Relaxed structures: Im-3m Na(111) on P-3m1 HfSe2(0001)

3 cells of Na(111) on 7 of HfSe2(0001), with [1-21] along [5-4-10]; the film is strained by −3.0% and −3.0% in the plane and +2.2% along its normal. The learned potential PET-MAD placed the film on the substrate, for up to three pairs of terminations. DFT then relaxed up to 6 Å on each side of the interface, with the rest of the substrate held and the rest of the film rigid, and the same atoms of each slab alone.

The interface (Hf28Na30Se56), relaxed in r2SCAN+rVV10:
114
Lattice="-1.8774 9.7552 0 -7.5095 -6.5034 0 0 0 48" pbc="T T F"
Se -7.512 -2.169 6.739
Se -3.757 -2.169 6.739
Se -5.635 1.083 6.739
Se -1.88 1.083 6.739
Se -7.512 4.334 6.739
Se -3.757 4.334 6.739
Se -1.88 7.586 6.739
Hf -5.636 -3.258 8.294
Hf -7.514 -0.006 8.294
Hf -3.759 -0.006 8.294
Hf -5.636 3.245 8.294
Hf -1.882 3.245 8.294
Hf -3.759 6.497 8.294
Hf -1.882 9.749 8.294
Se -7.511 -4.334 9.845
Se -5.634 -1.082 9.845
Se -1.879 -1.082 9.845
Se -7.511 2.17 9.845
Se -3.756 2.17 9.845
Se -5.634 5.422 9.845
Se -1.879 5.422 9.845
Se -7.51 -2.168 12.951
Se -3.755 -2.168 12.951
Se -5.632 1.084 12.951
Se -1.877 1.084 12.951
Se -7.51 4.336 12.951
Se -3.755 4.336 12.951
Se -1.877 7.587 12.951
Hf -5.632 -3.252 14.506
Hf -7.51 0 14.506
Hf -3.755 0 14.506
Hf 0 0 14.506
Hf -5.632 3.252 14.506
Hf -1.877 3.252 14.506
Hf -3.755 6.503 14.506
Se -7.51 -4.336 16.061
Se -5.632 -1.084 16.061
Se -1.877 -1.084 16.061
Se -7.51 2.168 16.061
Se -3.755 2.168 16.061
Se -5.632 5.42 16.061
Se -1.877 5.42 16.061
Se -7.51 -2.168 19.141
Se -3.755 -2.168 19.141
Se -5.632 1.084 19.141
Se -1.877 1.084 19.141
Se -7.51 4.336 19.141
Se -3.755 4.336 19.141
Se -1.877 7.587 19.141
Hf -5.632 -3.252 20.696
Hf -7.51 0 20.696
Hf -3.755 0 20.696
Hf 0 0 20.696
Hf -5.632 3.252 20.696
Hf -1.877 3.252 20.696
Hf -3.755 6.503 20.696
Se -7.51 -4.336 22.251
Se -5.632 -1.084 22.251
Se -1.877 -1.084 22.251
Se -7.51 2.168 22.251
Se -3.755 2.168 22.251
Se -5.632 5.42 22.251
Se -1.877 5.42 22.251
Se -7.507 -2.167 25.316
Se -3.752 -2.171 25.318
Se -5.629 1.08 25.315
Se -1.879 1.082 25.319
Se -7.507 4.337 25.318
Se -3.749 4.336 25.314
Se -1.873 7.591 25.319
Hf -5.631 -3.245 26.839
Hf -7.507 -0.001 26.838
Hf -3.759 -0.005 26.837
Hf -0.001 0.008 26.837
Hf -5.628 3.252 26.827
Hf -1.872 3.251 26.834
Hf -3.745 6.506 26.836
Se -7.505 -4.324 28.492
Se -5.64 -1.087 28.496
Se -1.875 -1.083 28.492
Se -7.497 2.176 28.488
Se -3.759 2.169 28.487
Se -5.627 5.409 28.487
Se -1.866 5.412 28.488
Na -7.476 -6.463 30.455
Na -5.527 -3.258 30.547
Na -3.791 0.016 30.464
Na -7.56 0.084 30.544
Na -1.925 3.185 30.532
Na -3.728 6.456 30.454
Na -5.625 3.253 30.587
Na -1.811 -1.129 33.109
Na -7.518 -2.195 33.17
Na -5.175 0.654 33.719
Na -8.031 4.097 33.705
Na -3.631 4.896 33.697
Na -4.401 -2.946 35
Na -8.375 0.844 35.046
Na -2.184 2.001 35.008
Na -7.491 -2.21 36.389
Na -1.859 -1.126 36.389
Na -5.614 3.21 36.389
Na -6.866 -5.461 37.672
Na -4.988 -0.041 37.672
Na -3.111 5.378 37.672
Na -4.361 -3.291 38.955
Na -8.115 1.045 38.955
Na -2.483 2.128 38.955
Na -7.494 -2.212 39.947
Na -1.862 -1.128 39.947
Na -5.617 3.208 39.947
Na -6.869 -5.472 41.26
Na -4.991 -0.052 41.26
Na -3.114 5.367 41.26

The strained slab of Im-3m Na(111) alone (Na30), relaxed in r2SCAN+rVV10:
30
Lattice="-1.8774 9.7552 0 -7.5095 -6.5034 0 0 0 24" pbc="T T F"
Na -6.977 -5.423 6.542
Na -4.882 -0.148 6.54
Na -3.061 5.443 6.551
Na -8.035 1.07 7.882
Na -4.38 -3.364 7.957
Na -2.538 2.173 7.975
Na -7.489 -2.192 8.837
Na -1.84 -1.138 8.822
Na -5.619 3.204 8.915
Na -6.902 -5.432 10.19
Na -4.983 -0.086 10.185
Na -3.066 5.395 10.187
Na -4.344 -3.31 11.517
Na -8.096 1.058 11.492
Na -2.508 2.125 11.528
Na -7.491 -2.21 12.588
Na -1.859 -1.126 12.588
Na -5.614 3.21 12.588
Na -6.866 -5.461 13.872
Na -4.988 -0.041 13.872
Na -3.111 5.378 13.872
Na -4.361 -3.291 15.154
Na -8.115 1.045 15.154
Na -2.483 2.128 15.154
Na -7.494 -2.212 16.146
Na -1.862 -1.128 16.146
Na -5.617 3.208 16.146
Na -6.869 -5.472 17.46
Na -4.991 -0.052 17.46
Na -3.114 5.367 17.46
